Relaxed point defects in SiW4Te8 (F-43m)

Each is one defect in a periodic cell, named by the atoms that it adds and removes. Nearby atoms may have rearranged, and its site needn't be the most stable one. Unless it was free, the lattice is the bulk crystal's, which may come from another functional.

One Te vacancy (Si4Te31W16), relaxed in r2SCAN+rVV10:
51
Lattice="0 10.8574 0 -10.8574 0 0 0 0 10.8574" pbc="T T T"
Si -10.843 0.014 0.014
Si -5.395 5.462 0.043
W -1.048 6.487 1.03
W -4.371 9.809 1.03
W -6.462 1.061 1.061
W -9.797 4.396 1.061
Te -9.345 1.513 1.513
Te -3.904 1.51 1.51
Te -1.496 3.933 1.521
Te -6.905 3.953 1.516
Te -9.348 6.953 1.51
Te -3.902 6.956 1.512
Te -6.925 9.361 1.521
Te -1.491 9.367 1.493
Te -1.496 1.521 3.933
Te -3.879 3.949 3.949
Te -6.908 6.979 3.949
Te -9.336 9.361 3.933
Te -6.905 1.516 3.953
Te -9.342 3.953 3.953
Te -1.484 6.932 3.987
Te -3.925 9.374 3.987
W -9.797 1.061 4.396
W -6.436 4.422 4.422
W -1.036 9.822 4.381
W -4.392 6.465 4.579
Si -5.395 0.043 5.462
Si -10.815 5.462 5.462
W -1.048 1.03 6.487
W -4.392 4.579 6.465
W -6.279 6.465 6.465
W -9.827 9.809 6.487
Te -1.484 3.987 6.932
Te -1.547 9.31 6.913
Te -6.871 9.374 6.932
Te -9.348 1.51 6.953
Te -3.902 1.512 6.956
Te -6.908 3.949 6.979
Te -9.346 6.956 6.956
Te -1.547 6.913 9.31
Te -3.945 9.31 9.31
Te -6.925 1.521 9.361
Te -1.491 1.493 9.367
Te -9.336 3.933 9.361
Te -3.925 3.987 9.374
Te -6.871 6.932 9.374
Te -9.365 9.367 9.367
W -4.371 1.03 9.809
W -1.036 4.381 9.822
W -9.827 6.487 9.809
W -6.476 9.822 9.822
